Relaxed surfaces of HgSnScInS6 (P2/c)

Miller indices refer to the conventional cell with roughly a = 10.8 Å, b = 10.8 Å, c = 17.0 Å, beta = 108.5°. A slab's termination, or an adsorbate's site, needn't be the most stable one. Unless it was free, the lattice is the bulk crystal's, which may come from another functional.

A (010) slab (8 Hg, 8 In, 48 S, 8 Sc and 8 Sn atoms), relaxed in r2SCAN+rVV10 with the first 22 atoms held:
80
Lattice="10.7723 0 0 5.3819 16.0925 0 0 0 25.9561" pbc="T T F"
Hg 9.418 1.505 11.621
Hg 4.045 6.541 11.621
S 13.611 10.83 12.83
S 5.234 13.309 12.83
S 2.774 0.091 12.9
Sc 2.744 2.724 12.925
Sc 10.72 5.322 12.925
S 10.69 7.955 12.9
Sn 5.386 0 12.978
S 5.328 2.516 12.977
S 8.135 5.53 12.977
Sn 8.077 8.046 12.978
S 8.019 10.563 12.979
Sc 5.435 10.77 13.031
Sc 13.411 13.368 13.031
S 10.826 13.576 12.979
S 10.92 2.784 13.126
S 2.544 5.263 13.126
S 5.465 8.138 13.056
S 13.38 16.001 13.056
Hg 12.109 9.552 14.335
Hg 6.736 14.587 14.335
S 8.239 10.879 7.211
S 10.607 13.26 7.211
Sn 13.325 8.138 7.629
Sn 5.521 16 7.629
S 13.279 10.699 7.686
S 5.566 13.44 7.686
S 10.731 8.135 7.755
S 8.115 16.003 7.755
In 10.711 10.763 7.927
In 8.135 13.376 7.927
Hg 7.199 10.037 9.189
Hg 11.646 14.102 9.189
S 7.936 2.748 9.942
S 5.527 5.298 9.942
Sc 13.372 10.748 10.223
Sc 5.473 13.391 10.223
Sn 2.749 0.004 10.287
S 2.836 2.556 10.344
S 10.628 5.49 10.344
Sn 10.714 8.042 10.287
S 13.302 8.133 10.261
S 5.543 16.006 10.261
S 5.345 0.087 10.38
S 8.119 7.959 10.38
S 10.785 10.603 10.445
S 5.23 10.798 10.429
S 13.615 13.341 10.429
S 8.06 13.536 10.445
In 5.422 2.838 10.513
In 8.041 5.209 10.513
In 8.096 10.94 15.439
In 10.749 13.199 15.439
S 7.925 8.159 15.537
S 10.92 15.98 15.537
Sc 10.758 2.555 15.558
S 2.562 2.873 15.612
S 10.901 5.173 15.612
Sc 2.705 5.491 15.558
S 5.526 10.695 15.598
S 13.319 13.444 15.598
S 8.206 2.521 15.734
S 5.257 5.526 15.734
Sn 5.202 8.168 15.75
Sn 13.643 15.971 15.75
S 10.754 0.091 15.79
S 2.709 7.955 15.79
S 10.585 10.754 16.009
S 8.26 13.385 16.009
Hg 4.619 1.854 16.627
Hg 8.845 6.192 16.627
In 7.888 2.818 18.197
In 5.575 5.228 18.197
S 5.511 8.352 18.235
S 13.334 15.787 18.235
S 5.42 2.777 18.743
S 8.043 5.27 18.743
S 9.249 1.049 19.103
S 4.215 6.998 19.103

A (001) slab (8 Hg, 8 In, 48 S, 8 Sc and 8 Sn atoms), relaxed in r2SCAN+rVV10:
80
Lattice="10.7614 0 0 0 10.7723 0 0 0 28.5135" pbc="T T F"
S 5.663 10.476 6.957
S 7.906 8.234 7.113
S 0.214 5.157 7.293
S 2.426 2.946 7.367
Hg 4.073 1.3 7.604
S 10.694 0.083 7.713
S 8.127 2.566 7.716
S 5.286 5.442 7.712
S 2.804 8.01 7.716
Sc 10.707 2.708 7.821
Sc 2.662 5.429 7.821
In 5.431 8.033 7.777
In 8.105 10.709 7.779
Hg 9.398 6.73 8.331
S 5.431 2.746 10.217
Sn 7.995 2.731 10.245
Sn 5.432 5.308 10.239
Sn 2.642 8.148 10.245
Sn 0.065 10.706 10.24
S 2.628 10.71 10.218
S 8.182 0.087 10.288
S 10.635 2.59 10.282
S 8.025 5.324 10.256
S 2.78 5.504 10.282
S 5.284 7.955 10.287
S 0.05 8.115 10.255
Hg 1.352 4.026 11.845
Hg 6.713 9.429 11.86
S 5.444 5.364 12.75
S 8.048 2.753 12.756
S 2.623 8.092 12.756
S 0.009 10.697 12.75
In 5.463 2.779 12.881
Sc 8.019 5.327 12.922
Sc 0.051 8.122 12.92
In 2.593 10.676 12.882
S 5.218 0.15 13.038
S 2.836 2.532 13.036
S 10.602 5.537 13.04
S 8.228 7.911 13.04
S 2.836 0.15 15.477
S 5.218 2.532 15.476
S 8.228 5.544 15.474
S 10.602 7.917 15.474
In 2.593 2.779 15.632
Sc 0.051 5.332 15.594
Sc 8.019 8.128 15.592
In 5.463 10.675 15.632
S 0.009 2.758 15.763
S 2.623 5.363 15.758
S 5.444 8.09 15.764
S 8.048 10.701 15.757
Hg 6.713 4.026 16.653
Hg 1.352 9.429 16.668
S 10.635 0.092 18.231
S 8.182 2.595 18.225
S 5.284 5.5 18.226
S 2.78 7.951 18.232
Sn 0.065 2.748 18.273
S 2.628 2.744 18.296
S 0.05 5.34 18.258
Sn 2.642 5.307 18.269
Sn 5.432 8.147 18.274
S 8.025 8.131 18.257
S 5.431 10.709 18.296
Sn 7.995 10.723 18.269
Hg 9.398 6.724 20.183
In 8.105 2.745 20.734
In 5.431 5.422 20.736
Sc 2.662 8.026 20.693
Sc 10.707 10.747 20.693
S 8.127 0.117 20.798
S 10.694 2.599 20.801
S 2.804 5.445 20.798
S 5.286 8.013 20.802
Hg 4.073 1.383 20.909
S 2.426 10.508 21.147
S 0.214 8.297 21.221
S 7.906 5.221 21.4
S 5.663 2.978 21.556
